Relaxed structures from a DFT study of an adlayer of NH2 on Si-terminated NbSi2(10-12)

They can include metastable forms and reference structures, such as a clean host or a free molecule. Learned potentials proposed many of the starting structures, and made any amorphous part.

A slab (H44N22Nb27Si60), relaxed in rev-vdW-DF2 with the first 45 atoms held:
153
Lattice="14.3393 0 0 -4.658 10.7008 0 0 0 25" pbc="T T F"
Si 10.837 1.617 6
Si 6.56 2.243 6.037
Si -0.275 5.184 6
Si 9.787 5.81 6.037
Si 2.952 8.751 6
Si -1.325 9.377 6.037
Si 13.782 0.504 6.487
Si 2.67 4.071 6.487
Si 5.897 7.638 6.487
Nb 8.364 0.541 6.881
Si 4.105 1.081 6.863
Nb 11.592 4.108 6.881
Si 7.332 4.648 6.863
Nb 0.479 7.674 6.881
Si 10.559 8.215 6.863
Nb 0.284 2.986 7.313
Nb 3.511 6.553 7.313
Nb 6.738 10.12 7.313
Nb 1.702 0.082 7.744
Nb 4.929 3.648 7.744
Nb 8.156 7.215 7.744
Si 9.119 3.031 7.763
Si -1.993 6.598 7.763
Si 1.234 10.165 7.763
Si 12.238 1.901 8.138
Si 1.126 5.468 8.138
Si 4.353 9.035 8.138
Si 6.803 2.023 8.588
Si 2.526 2.649 8.626
Si 10.03 5.59 8.588
Si 5.753 6.216 8.626
Si -1.082 9.157 8.588
Si 8.981 9.783 8.626
Si 9.748 0.911 9.076
Si -1.364 4.478 9.076
Si 1.863 8.045 9.076
Nb 4.331 0.947 9.47
Si 0.071 1.487 9.451
Nb 7.558 4.514 9.47
Si 3.298 5.054 9.451
Nb 10.785 8.081 9.47
Si 6.525 8.621 9.451
Nb 10.589 3.393 9.901
Nb -0.523 6.96 9.901
Nb 2.704 10.526 9.901
Si 8.325 6.957 10.346
Nb 12.021 0.481 10.374
Si 5.123 3.416 10.376
Nb 0.911 4.059 10.407
Nb 4.12 7.623 10.357
Si -2.77 10.549 10.36
Si 8.244 2.312 10.706
Si 11.452 5.875 10.677
Si 0.324 9.424 10.684
Si 2.86 2.396 11.136
Si 6.05 5.963 11.128
Si 9.284 9.52 11.121
Si 12.839 3.047 11.276
Si 1.683 6.591 11.325
Si 4.956 10.194 11.313
Si 5.696 1.344 11.634
Si -2.235 8.442 11.645
Si 8.926 4.814 11.652
Si 2.476 8.977 11.942
Si 10.395 1.911 12.013
Si -0.76 5.521 12.01
Nb 0.287 1.34 12.071
Nb 3.524 4.929 12.1
Nb 6.747 8.464 12.101
Nb 9.804 7.274 12.42
Nb 3.415 0.136 12.5
Nb 6.651 3.697 12.595
Nb 7.978 1.013 12.845
Nb 11.204 4.444 12.795
Nb 0 8.118 12.838
Si 12.423 0.059 12.929
Si 4.444 7.25 12.874
Si 1.344 3.579 12.95
Si 6.51 6.184 13.606
Si 1.308 10.235 13.555
Si -2.159 6.678 13.651
N 7.965 7.215 13.662
Si 9.698 9.519 13.747
N 1.309 0.141 13.779
Si 3.276 2.414 13.825
Si 9.244 3.135 13.862
N 4.552 3.778 13.864
H -2.475 10.324 14.096
H 5.405 3.267 14.223
Si 2.204 5.814 14.242
N 6.663 2.111 14.343
Si -0.939 2.236 14.251
Si 5.508 9.349 14.252
N 7.991 4.362 14.426
H -0.099 5.101 14.408
H 8.477 5.271 14.415
N -1.143 9.371 14.4
H 5.766 1.637 14.54
N 0.807 4.62 14.49
N 4.049 8.202 14.492
H 1.158 0.756 14.588
N 12.039 1.014 14.563
H 4.373 4.431 14.634
H 8.002 7.699 14.564
H 3.159 8.71 14.567
N 9.109 0.076 14.652
N 12.325 3.658 14.658
N 1.127 7.226 14.661
H 11.143 1.487 14.759
H -1.987 8.892 14.752
H 9.63 0.803 15.145
H -1.545 4.428 15.146
H 1.615 7.973 15.161
H -0.717 9.823 15.213
H 7.039 2.387 15.26
H 11.635 3.293 15.329
N 5.944 6.132 15.347
H 0.404 6.875 15.304
H 4.157 7.58 15.303
H 3.738 10.447 15.316
H 12.242 0.397 15.361
H 0.829 4.081 15.366
H 7.638 4.199 15.375
N -1.747 6.488 15.438
N 1.586 10.076 15.369
N 9.31 9.455 15.535
N 2.892 2.33 15.607
N 9.754 2.688 15.622
H 6.536 0.229 15.849
N -0.06 1.954 15.772
N 3.032 5.5 15.791
H 9.773 6.374 15.773
H 6.139 7.05 15.789
N 6.328 9.043 15.801
H 7.357 9.149 15.844
H 0.957 2.12 15.874
H 6.382 5.411 15.925
H 4.03 5.752 15.874
H -1.428 7.334 15.919
H -2.491 6.076 16.008
H 9.795 8.689 16.01
H 0.887 9.62 15.961
H 9.54 10.336 16.018
H 3.391 1.583 16.098
H 3.053 3.222 16.096
H 9.911 3.573 16.13
H 9.026 2.216 16.175
H 5.899 9.423 16.649
H -0.552 2.1 16.656
H 2.529 5.732 16.651
N 9.577 6.021 16.723
H 8.572 6.167 16.87
H 10.048 6.65 17.38

A slab (H44N22Nb27Si60), relaxed in rev-vdW-DF2 with the first 45 atoms held:
153
Lattice="14.3393 0 0 -4.658 10.7008 0 0 0 25" pbc="T T F"
Si 10.837 1.617 6
Si 6.56 2.243 6.037
Si -0.275 5.184 6
Si 9.787 5.81 6.037
Si 2.952 8.751 6
Si -1.325 9.377 6.037
Si 13.782 0.504 6.487
Si 2.67 4.071 6.487
Si 5.897 7.638 6.487
Nb 8.364 0.541 6.881
Si 4.105 1.081 6.863
Nb 11.592 4.108 6.881
Si 7.332 4.648 6.863
Nb 0.479 7.674 6.881
Si 10.559 8.215 6.863
Nb 0.284 2.986 7.313
Nb 3.511 6.553 7.313
Nb 6.738 10.12 7.313
Nb 1.702 0.082 7.744
Nb 4.929 3.648 7.744
Nb 8.156 7.215 7.744
Si 9.119 3.031 7.763
Si -1.993 6.598 7.763
Si 1.234 10.165 7.763
Si 12.238 1.901 8.138
Si 1.126 5.468 8.138
Si 4.353 9.035 8.138
Si 6.803 2.023 8.588
Si 2.526 2.649 8.626
Si 10.03 5.59 8.588
Si 5.753 6.216 8.626
Si -1.082 9.157 8.588
Si 8.981 9.783 8.626
Si 9.748 0.911 9.076
Si -1.364 4.478 9.076
Si 1.863 8.045 9.076
Nb 4.331 0.947 9.47
Si 0.071 1.487 9.451
Nb 7.558 4.514 9.47
Si 3.298 5.054 9.451
Nb 10.785 8.081 9.47
Si 6.525 8.621 9.451
Nb 10.589 3.393 9.901
Nb -0.523 6.96 9.901
Nb 2.704 10.526 9.901
Si 5.094 3.385 10.337
Nb 12.028 0.474 10.389
Nb 0.889 4.049 10.365
Si 8.349 6.968 10.357
Nb 4.126 7.627 10.357
Si -2.764 10.553 10.372
Si 8.214 2.326 10.742
Si 11.422 5.846 10.697
Si 0.351 9.453 10.71
Si 2.828 2.402 11.117
Si 6.062 5.986 11.08
Si 9.312 9.52 11.131
Si 12.8 3.016 11.321
Si 1.718 6.624 11.313
Si 4.956 10.176 11.273
Si -2.182 8.485 11.63
Si 5.721 1.284 11.682
Si 8.89 4.853 11.666
Si -0.755 5.413 11.938
Si 10.399 1.924 11.998
Si 2.487 9.034 12.004
Nb 0.291 1.342 12.096
Nb 3.512 4.889 12.103
Nb 6.737 8.461 12.071
Nb 6.587 3.84 12.396
Nb 9.873 7.266 12.489
Nb 3.409 0.158 12.596
Nb 8.013 0.842 12.821
Nb 0.087 8.146 12.849
Si 12.441 0.008 12.938
Si 1.187 3.689 12.882
Nb 11.104 4.515 12.873
Si 4.436 7.236 12.884
H 5.238 2.793 13.523
Si -1.927 6.656 13.548
Si 3.024 2.515 13.711
N 4.554 3.581 13.728
Si 6.349 6.071 13.658
Si 9.12 2.989 13.831
N 7.78 7.258 13.754
Si 9.701 9.508 13.811
N 1.28 0.17 13.872
Si 1.358 10.261 13.901
H 8.581 6.605 13.996
Si 2.244 5.768 14.244
H -2.508 10.362 14.201
Si 13.358 2.211 14.253
N -1.27 9.201 14.348
Si 5.527 9.315 14.254
N 11.987 0.995 14.519
N 7.446 3.486 14.505
N 0.784 4.631 14.495
N 9.994 5.791 14.451
N 4.124 8.13 14.541
H -2.178 8.726 14.493
N 4.743 0.707 14.571
H 11.088 1.486 14.623
H 4.754 3.994 14.645
H -0.095 5.16 14.562
N 1.202 7.2 14.649
H 7.73 7.837 14.599
N 9.127 0.037 14.674
H 1.084 0.773 14.681
N 12.299 3.632 14.651
H 5.158 1.612 14.806
H 3.249 8.619 14.793
H 9.189 5.343 14.913
H 7.103 2.638 14.982
H -1.538 4.374 15.141
H 1.739 7.912 15.149
H 9.656 0.754 15.176
H 7.463 4.229 15.22
H 10.439 6.344 15.187
H 11.617 3.265 15.33
H 0.875 4.017 15.316
H 0.486 6.876 15.313
H 4.344 7.47 15.3
H -0.917 9.395 15.297
H 4.278 0.388 15.429
H 12.123 0.42 15.36
N -1.632 6.48 15.361
H 3.801 10.365 15.359
N 2.65 2.53 15.496
N 5.967 6.024 15.464
N 9.763 2.678 15.588
N 9.316 9.412 15.599
N 1.911 9.739 15.655
N -0.168 1.896 15.808
N 3.06 5.446 15.791
H 4.078 5.63 15.831
N 6.375 9.023 15.791
H 0.826 2.166 15.929
H 2.86 3.467 15.889
H -2.32 5.988 15.938
H 6.239 6.905 15.93
H -1.377 7.338 15.856
H 7.392 9.192 15.892
H 9.975 3.586 16.024
H 6.323 5.247 16.027
H 3.162 1.841 16.053
H 9.794 8.642 16.076
H 9.514 10.289 16.103
H 9.033 2.281 16.194
H 1.152 9.313 16.206
H 2.133 10.596 16.178
H 2.61 5.801 16.639
H -0.706 2.07 16.66
H 5.881 9.24 16.66

A slab (H44N22Nb27Si60), relaxed in rev-vdW-DF2 with the first 45 atoms held:
153
Lattice="14.3393 0 0 -4.658 10.7008 0 0 0 25" pbc="T T F"
Si 10.837 1.617 6
Si 6.56 2.243 6.037
Si -0.275 5.184 6
Si 9.787 5.81 6.037
Si 2.952 8.751 6
Si -1.325 9.377 6.037
Si 13.782 0.504 6.487
Si 2.67 4.071 6.487
Si 5.897 7.638 6.487
Nb 8.364 0.541 6.881
Si 4.105 1.081 6.863
Nb 11.592 4.108 6.881
Si 7.332 4.648 6.863
Nb 0.479 7.674 6.881
Si 10.559 8.215 6.863
Nb 0.284 2.986 7.313
Nb 3.511 6.553 7.313
Nb 6.738 10.12 7.313
Nb 1.702 0.082 7.744
Nb 4.929 3.648 7.744
Nb 8.156 7.215 7.744
Si 9.119 3.031 7.763
Si -1.993 6.598 7.763
Si 1.234 10.165 7.763
Si 12.238 1.901 8.138
Si 1.126 5.468 8.138
Si 4.353 9.035 8.138
Si 6.803 2.023 8.588
Si 2.526 2.649 8.626
Si 10.03 5.59 8.588
Si 5.753 6.216 8.626
Si -1.082 9.157 8.588
Si 8.981 9.783 8.626
Si 9.748 0.911 9.076
Si -1.364 4.478 9.076
Si 1.863 8.045 9.076
Nb 4.331 0.947 9.47
Si 0.071 1.487 9.451
Nb 7.558 4.514 9.47
Si 3.298 5.054 9.451
Nb 10.785 8.081 9.47
Si 6.525 8.621 9.451
Nb 10.589 3.393 9.901
Nb -0.523 6.96 9.901
Nb 2.704 10.526 9.901
Nb 12.028 0.465 10.393
Si 5.128 3.424 10.405
Nb 0.91 4.032 10.398
Si 8.345 7.005 10.381
Nb 4.125 7.624 10.396
Si -2.773 10.555 10.357
Si 8.238 2.294 10.662
Si 11.45 5.851 10.677
Si 0.325 9.424 10.653
Si 2.864 2.403 11.134
Si 9.303 9.512 11.135
Si 6.016 5.919 11.194
Si 12.828 3.042 11.312
Si 1.693 6.59 11.315
Si 4.904 10.183 11.277
Si 5.673 1.298 11.596
Si -2.226 8.454 11.629
Si 8.868 4.87 11.714
Si 10.421 1.823 11.917
Si -0.725 5.44 11.943
Si 2.457 9.001 11.927
Nb 6.678 8.54 12.046
Nb 0.28 1.344 12.078
Nb 3.498 4.94 12.072
Nb 3.407 0.124 12.481
Nb 6.698 3.553 12.624
Nb 9.847 7.235 12.586
Nb 7.927 0.979 12.801
Nb 11.178 4.564 12.834
Nb 0.044 8.133 12.802
Si 12.471 0.02 12.944
Si 1.368 3.577 12.946
Si 4.443 7.245 13.022
Si 7.024 6.06 13.401
Si 9.29 3.037 13.545
Si -1.924 6.695 13.568
Si 1.235 10.274 13.552
N 1.315 0.194 13.826
Si 3.236 2.346 13.83
Si 9.772 9.544 13.815
N 4.426 3.737 13.939
N 8.011 7.458 13.916
H 7.587 8.442 13.91
H -2.441 10.422 14.139
Si -0.954 2.241 14.244
Si 2.192 5.859 14.18
Si 5.363 9.445 14.175
N 6.636 2.079 14.318
H 5.31 3.333 14.306
H 2.994 8.922 14.303
N -1.176 9.357 14.347
H -0.079 5.106 14.415
N 10.104 5.859 14.415
N 5.51 6.481 14.398
N 11.989 1.029 14.532
H 11.078 1.502 14.531
H 5.719 1.652 14.528
N 0.83 4.631 14.487
N 3.845 8.368 14.454
H 1.147 0.819 14.621
N 7.261 4.76 14.642
N 1.148 7.265 14.649
H -2.05 8.871 14.615
N 9.036 0.182 14.68
N 12.326 3.665 14.657
H 4.075 4.3 14.738
H 9.196 5.591 14.792
H 5.056 5.686 14.852
H 8.276 7.414 14.91
H 8.098 4.27 14.964
H 5.805 7.166 15.132
H 9.547 0.924 15.162
H 7.03 2.385 15.216
H -1.516 4.404 15.161
H 10.57 6.355 15.177
H 1.635 8.002 15.163
H -0.778 9.742 15.21
H 11.613 3.324 15.312
H 0.413 6.907 15.275
H 3.651 10.557 15.332
H 12.084 0.466 15.387
N 9.479 2.955 15.385
H 0.851 4.079 15.356
H 6.585 4.724 15.41
N -1.615 6.559 15.386
H 3.817 7.963 15.396
N 1.495 10.132 15.377
N 2.867 2.173 15.633
N 9.307 9.478 15.598
N 6.154 8.99 15.741
N -0.115 1.967 15.794
H 9.859 3.791 15.839
N 2.999 5.467 15.802
H 7.175 9.112 15.845
H 6.374 0.3 15.868
H 0.906 2.09 15.917
H -1.389 7.441 15.852
H 3.267 1.323 16.042
H 8.808 2.516 16.023
H -2.256 6.046 15.998
H 0.822 9.621 15.955
H 9.866 8.785 16.11
H 9.453 10.388 16.059
H 3.164 2.969 16.208
H 3.643 6.155 16.198
H 2.32 5.261 16.542
H 5.698 9.335 16.592
H -0.615 2.146 16.668

A slab (H48N24Nb27Si60), relaxed in rev-vdW-DF2 with the first 45 atoms held:
159
Lattice="14.3393 0 0 -4.658 10.7008 0 0 0 25" pbc="T T F"
Si 10.837 1.617 6
Si 6.56 2.243 6.037
Si -0.275 5.184 6
Si 9.787 5.81 6.037
Si 2.952 8.751 6
Si -1.325 9.377 6.037
Si 13.782 0.504 6.487
Si 2.67 4.071 6.487
Si 5.897 7.638 6.487
Nb 8.364 0.541 6.881
Si 4.105 1.081 6.863
Nb 11.592 4.108 6.881
Si 7.332 4.648 6.863
Nb 0.479 7.674 6.881
Si 10.559 8.215 6.863
Nb 0.284 2.986 7.313
Nb 3.511 6.553 7.313
Nb 6.738 10.12 7.313
Nb 1.702 0.082 7.744
Nb 4.929 3.648 7.744
Nb 8.156 7.215 7.744
Si 9.119 3.031 7.763
Si -1.993 6.598 7.763
Si 1.234 10.165 7.763
Si 12.238 1.901 8.138
Si 1.126 5.468 8.138
Si 4.353 9.035 8.138
Si 6.803 2.023 8.588
Si 2.526 2.649 8.626
Si 10.03 5.59 8.588
Si 5.753 6.216 8.626
Si -1.082 9.157 8.588
Si 8.981 9.783 8.626
Si 9.748 0.911 9.076
Si -1.364 4.478 9.076
Si 1.863 8.045 9.076
Nb 4.331 0.947 9.47
Si 0.071 1.487 9.451
Nb 7.558 4.514 9.47
Si 3.298 5.054 9.451
Nb 10.785 8.081 9.47
Si 6.525 8.621 9.451
Nb 10.589 3.393 9.901
Nb -0.523 6.96 9.901
Nb 2.704 10.526 9.901
Si 5.069 3.419 10.325
Nb 4.109 7.629 10.344
Si -2.767 10.597 10.341
Nb 11.998 0.488 10.35
Nb 0.916 4.063 10.362
Si 8.303 6.984 10.377
Si 8.03 2.303 10.648
Si 11.405 5.836 10.694
Si 0.297 9.407 10.795
Si 1.754 6.657 11.135
Si 9.308 9.569 11.113
Si 12.925 3.013 11.206
Si 6.043 6.038 11.213
Si 2.775 2.492 11.309
Si 4.996 10.262 11.267
Si 5.635 1.39 11.669
Si 8.938 4.926 11.716
Si -2.091 8.493 11.678
Si 9.985 2.039 11.918
Nb 3.639 4.958 11.902
Si -0.75 5.378 11.983
Nb 0.315 1.237 12.13
Nb 6.744 8.583 12.113
Si 2.398 9.12 12.139
Nb 6.608 3.796 12.383
Nb 9.885 7.339 12.384
Nb 3.343 0.223 12.466
Nb 7.896 0.899 12.821
Nb 11.247 4.285 12.829
Si 4.288 7.849 12.873
Nb 0.253 7.729 13.021
H 11.51 1.171 13.101
Si 1.419 5.078 13.113
Si 8.26 10.345 13.157
Si -2.212 6.667 13.526
N 11.477 2.055 13.663
Si 4.464 3.323 13.811
Si 8.388 3.019 14.139
H 6.017 5.729 14.119
Si 5.343 9.484 14.119
H 5.787 1.364 14.23
N 3.576 1.779 14.207
Si 13.187 2.348 14.246
N 6.884 5.196 14.235
H 3.921 5.668 14.174
Si 8.273 6.393 14.167
Si -3.55 10.435 14.169
H 2.574 1.985 14.327
N 3.896 6.707 14.311
N 7.16 7.741 14.263
H -1.69 8.878 14.286
N -1.85 9.891 14.346
H 10.816 1.904 14.425
H 0.966 3.155 14.367
N 10.134 8.722 14.354
N -1.593 4.106 14.48
H -0.717 4.636 14.534
N 6.416 0.623 14.579
N 9.113 0.248 14.666
N 9.913 3.893 14.682
N 1.138 4.136 14.664
H 7.574 8.573 14.739
Si 1.012 9.711 14.688
H 6.387 7.46 14.874
H 9.274 8.761 14.907
H 3.272 8.94 14.875
Si 2.05 6.986 14.961
H -3.545 8.181 14.952
N 8.005 10.255 15.021
H 9.723 0.926 15.134
H 3.89 1.356 15.093
H 6.84 4.687 15.124
H 4.527 6.979 15.097
H 2.001 4.146 15.214
H 9.615 4.724 15.243
H -1.383 10.238 15.194
N -2.508 6.749 15.319
N 0.266 7.132 15.347
H 8.435 0.044 15.406
H 11.85 0.057 15.382
H 6.821 1.003 15.45
H 10.419 3.334 15.39
H 12.281 4.248 15.383
H -0.108 6.189 15.472
N 2.423 8.744 15.454
N 4.647 3.717 15.611
H 8.811 10.504 15.615
H 11.076 6.149 15.655
N 7.763 2.871 15.841
N 0.984 0.361 15.861
N 8.79 6.189 15.918
N 5.449 8.784 15.858
H 0.854 1.361 16.006
H 6.747 2.889 16
H 5.023 4.597 15.965
H -1.812 6.876 16.048
N 12.938 2.132 16.052
H -0.068 7.714 16.119
H 3.956 3.359 16.274
H 9.35 6.964 16.281
H 6.374 8.798 16.3
N 0.137 10.096 16.27
H 1.685 0.01 16.517
H 3.262 5.491 16.462
N 2.477 6.141 16.457
H 2.651 8.832 16.456
H 4.826 9.259 16.517
H 13.27 1.311 16.552
H -1.048 2.946 16.563
H 8.236 3.352 16.608
H 8.028 6.025 16.584
H -0.345 9.393 16.835
H 0.679 10.678 16.914
H 1.709 5.734 16.988

A slab (H48N24Nb27Si60), relaxed in rev-vdW-DF2 with the first 45 atoms held:
159
Lattice="14.3393 0 0 -4.658 10.7008 0 0 0 25" pbc="T T F"
Si 10.837 1.617 6
Si 6.56 2.243 6.037
Si -0.275 5.184 6
Si 9.787 5.81 6.037
Si 2.952 8.751 6
Si -1.325 9.377 6.037
Si 13.782 0.504 6.487
Si 2.67 4.071 6.487
Si 5.897 7.638 6.487
Nb 8.364 0.541 6.881
Si 4.105 1.081 6.863
Nb 11.592 4.108 6.881
Si 7.332 4.648 6.863
Nb 0.479 7.674 6.881
Si 10.559 8.215 6.863
Nb 0.284 2.986 7.313
Nb 3.511 6.553 7.313
Nb 6.738 10.12 7.313
Nb 1.702 0.082 7.744
Nb 4.929 3.648 7.744
Nb 8.156 7.215 7.744
Si 9.119 3.031 7.763
Si -1.993 6.598 7.763
Si 1.234 10.165 7.763
Si 12.238 1.901 8.138
Si 1.126 5.468 8.138
Si 4.353 9.035 8.138
Si 6.803 2.023 8.588
Si 2.526 2.649 8.626
Si 10.03 5.59 8.588
Si 5.753 6.216 8.626
Si -1.082 9.157 8.588
Si 8.981 9.783 8.626
Si 9.748 0.911 9.076
Si -1.364 4.478 9.076
Si 1.863 8.045 9.076
Nb 4.331 0.947 9.47
Si 0.071 1.487 9.451
Nb 7.558 4.514 9.47
Si 3.298 5.054 9.451
Nb 10.785 8.081 9.47
Si 6.525 8.621 9.451
Nb 10.589 3.393 9.901
Nb -0.523 6.96 9.901
Nb 2.704 10.526 9.901
Nb 11.978 0.479 10.317
Nb 0.866 4.046 10.317
Nb 4.093 7.613 10.317
Si 5.074 3.412 10.451
Si 8.301 6.979 10.451
Si -2.812 10.546 10.451
Si 8.187 2.312 10.697
Si 11.414 5.879 10.697
Si 0.302 9.446 10.697
Si 2.781 2.324 11.209
Si 12.861 3.038 11.179
Si 6.008 5.891 11.209
Si 1.749 6.605 11.179
Si 9.235 9.457 11.209
Si 4.976 10.172 11.178
Si 5.731 1.307 11.672
Si 8.958 4.874 11.672
Si -2.154 8.441 11.672
Si 10.262 1.977 12.006
Si -0.85 5.545 12.007
Si 2.377 9.112 12.006
Nb 0.155 1.265 12.164
Nb 3.383 4.832 12.165
Nb 6.609 8.399 12.165
Nb 3.539 0.127 12.546
Nb 6.766 3.694 12.546
Nb 9.993 7.261 12.548
Si 12.159 0.392 12.837
Nb 8.018 0.793 12.804
Si 1.047 3.958 12.837
Nb 11.246 4.359 12.804
Si 4.274 7.523 12.837
Nb 0.134 7.927 12.804
H 2.065 1.906 13.687
N 1.171 2.432 13.738
H 5.294 5.472 13.688
N 4.4 5.998 13.738
H 8.518 9.04 13.687
N 7.624 9.567 13.738
Si 12.632 2.58 13.973
Si 1.52 6.147 13.972
Si 4.746 9.713 13.971
N 0.2 0.082 14.252
Si 4.194 1.98 14.322
Si 8.621 2.81 14.289
N 3.427 3.65 14.253
Si 7.423 5.545 14.322
Si -2.492 6.376 14.289
N 6.656 7.216 14.253
Si -3.689 9.114 14.322
Si 0.735 9.944 14.289
H 10.434 1.32 14.393
H -0.677 4.886 14.394
H 2.549 8.453 14.392
N 11.479 1.198 14.46
N 5.741 2.913 14.494
N 0.368 4.765 14.46
N 8.969 6.48 14.495
N 3.595 8.331 14.459
N -2.143 10.048 14.494
N 6.884 0.194 14.73
H 0.732 2.41 14.671
H 2.502 3.556 14.664
N 10.112 3.761 14.731
H 3.961 5.976 14.672
H 5.731 7.123 14.663
N -1.001 7.328 14.73
H 7.185 9.544 14.671
H 8.957 10.69 14.662
H 0.692 0.68 14.922
H 3.919 4.247 14.923
H 7.148 7.813 14.923
H 2.324 0.174 15.077
H 6.473 2.485 15.071
H 5.551 3.739 15.078
H 9.698 6.054 15.077
H 8.777 7.307 15.077
H -1.412 9.62 15.072
H 11.683 0.638 15.296
H 10.698 3.161 15.322
H 0.572 4.205 15.296
H -0.414 6.728 15.321
H 3.798 7.771 15.295
H 2.814 10.295 15.321
H 6.619 0.948 15.372
H 9.848 4.516 15.371
H -1.266 8.082 15.371
N -0.91 2.603 15.663
N 2.317 6.171 15.663
N 5.542 9.737 15.663
N 3.612 1.647 15.996
N 6.838 5.214 15.996
N 10.068 8.783 15.997
N 8.154 2.444 16.064
N 11.382 6.01 16.065
N 0.269 9.577 16.064
H -1.109 3.455 16.193
H 2.118 7.024 16.192
H 5.342 10.59 16.191
H 13.214 1.815 16.28
H 2.1 5.384 16.281
H 5.326 8.95 16.28
H 3.798 0.75 16.447
H 8.386 1.494 16.364
H 7.022 4.317 16.447
H 11.615 5.061 16.364
H 10.252 7.886 16.447
H 0.501 8.627 16.363
H 3.672 2.396 16.69
H 6.899 5.963 16.689
H 10.133 9.531 16.691
H 8.542 3.08 16.768
H -2.569 6.646 16.768
H 0.658 10.212 16.768

A slab (H48N24Nb27Si60), relaxed in rev-vdW-DF2 with the first 45 atoms held:
159
Lattice="14.3393 0 0 -4.658 10.7008 0 0 0 25" pbc="T T F"
Si 10.837 1.617 6
Si 6.56 2.243 6.037
Si -0.275 5.184 6
Si 9.787 5.81 6.037
Si 2.952 8.751 6
Si -1.325 9.377 6.037
Si 13.782 0.504 6.487
Si 2.67 4.071 6.487
Si 5.897 7.638 6.487
Nb 8.364 0.541 6.881
Si 4.105 1.081 6.863
Nb 11.592 4.108 6.881
Si 7.332 4.648 6.863
Nb 0.479 7.674 6.881
Si 10.559 8.215 6.863
Nb 0.284 2.986 7.313
Nb 3.511 6.553 7.313
Nb 6.738 10.12 7.313
Nb 1.702 0.082 7.744
Nb 4.929 3.648 7.744
Nb 8.156 7.215 7.744
Si 9.119 3.031 7.763
Si -1.993 6.598 7.763
Si 1.234 10.165 7.763
Si 12.238 1.901 8.138
Si 1.126 5.468 8.138
Si 4.353 9.035 8.138
Si 6.803 2.023 8.588
Si 2.526 2.649 8.626
Si 10.03 5.59 8.588
Si 5.753 6.216 8.626
Si -1.082 9.157 8.588
Si 8.981 9.783 8.626
Si 9.748 0.911 9.076
Si -1.364 4.478 9.076
Si 1.863 8.045 9.076
Nb 4.331 0.947 9.47
Si 0.071 1.487 9.451
Nb 7.558 4.514 9.47
Si 3.298 5.054 9.451
Nb 10.785 8.081 9.47
Si 6.525 8.621 9.451
Nb 10.589 3.393 9.901
Nb -0.523 6.96 9.901
Nb 2.704 10.526 9.901
Nb 12.005 0.475 10.333
Si 5.076 3.434 10.328
Nb 4.112 7.635 10.347
Si -2.752 10.56 10.322
Nb 0.886 4.071 10.378
Si 8.328 6.971 10.411
Si 11.449 5.857 10.636
Si 8.082 2.293 10.659
Si 0.291 9.408 10.812
Si 1.748 6.654 11.136
Si 9.285 9.506 11.116
Si 12.871 3.096 11.246
Si 6.028 6.038 11.235
Si 2.773 2.498 11.261
Si 4.988 10.26 11.258
Si 5.637 1.393 11.641
Si 8.916 4.876 11.655
Si -2.052 8.521 11.655
Nb 3.606 4.941 11.926
Nb 0.328 1.223 12.04
Si 10.109 1.947 12.016
Si -0.805 5.462 12.004
Nb 6.774 8.595 12.134
Si 2.401 9.102 12.162
Nb 3.318 0.272 12.447
Nb 6.629 3.783 12.38
Nb 10.033 7.267 12.435
Nb 7.852 0.868 12.807
Nb 11.175 4.589 12.876
Si 4.304 7.803 12.874
Si 1.346 4.987 13.078
Nb 0.287 7.667 13.099
Si 8.313 10.374 13.153
H 11.034 0.451 13.504
N 11.157 1.512 13.502
Si 12.851 2.247 13.595
Si 4.51 3.338 13.833
Si -2.085 6.753 14.006
H 5.661 1.181 14.15
Si 8.389 2.947 14.143
H 3.912 5.563 14.129
H 6.131 5.699 14.094
Si -3.529 10.483 14.113
N 3.556 1.833 14.193
H 0.762 3.027 14.241
N 7.001 5.176 14.24
Si 8.393 6.379 14.202
H -1.625 8.979 14.197
Si 5.282 9.401 14.185
H 10.671 1.842 14.337
H 2.565 2.084 14.303
N 3.899 6.611 14.274
N 7.237 7.715 14.279
N 10.142 8.768 14.276
N -1.839 9.974 14.364
N 0.8 4.019 14.537
N 6.343 0.536 14.573
N 9.944 3.777 14.637
N 9.004 0.146 14.703
H -0.954 4.662 14.663
N -1.914 5.064 14.672
H 9.22 8.857 14.712
H 7.617 8.555 14.765
Si 1.028 9.591 14.774
H 6.458 7.407 14.867
H 4.56 6.836 15.045
Si 2.076 6.882 14.961
H 10.648 8.264 15.03
H 3.309 8.815 14.963
N 8.045 10.261 15.029
H 3.838 1.413 15.089
H 6.952 4.691 15.143
H 9.57 0.831 15.216
H 10.628 3.246 15.212
H -1.354 10.262 15.227
H 1.479 4.13 15.304
H 9.676 4.575 15.267
H 6.694 1.008 15.42
N 12.672 2.473 15.409
N 0.321 6.983 15.405
H 7.136 10.55 15.392
H 3.612 10.636 15.382
H -0.09 6.051 15.504
N 2.453 8.629 15.536
N 4.751 3.662 15.638
H 11.967 4.818 15.555
N 0.933 0.535 15.737
H 8.799 10.571 15.663
H 0.579 1.487 15.804
N 7.781 2.813 15.841
H -0.958 3.094 15.805
N -2.492 7.337 15.787
H 12.733 1.586 15.909
H 5.165 4.547 15.938
N 8.966 6.141 15.888
N 5.48 8.739 15.916
H 6.767 2.858 16.015
H 9.822 6.66 16.127
H -0.115 7.575 16.11
H -2.171 8.264 16.081
H 3.912 3.513 16.206
N 2.47 5.843 16.333
H 6.412 8.684 16.335
H 1.662 0.381 16.435
N 0.161 9.974 16.353
H -2.179 6.673 16.497
H 2.681 8.725 16.536
H 8.283 3.278 16.599
H 3.407 5.526 16.559
H 4.893 9.234 16.593
H 8.292 6.197 16.656
H 5.273 -0.001 16.916
H -0.144 9.243 16.999
H 1.857 5.828 17.144
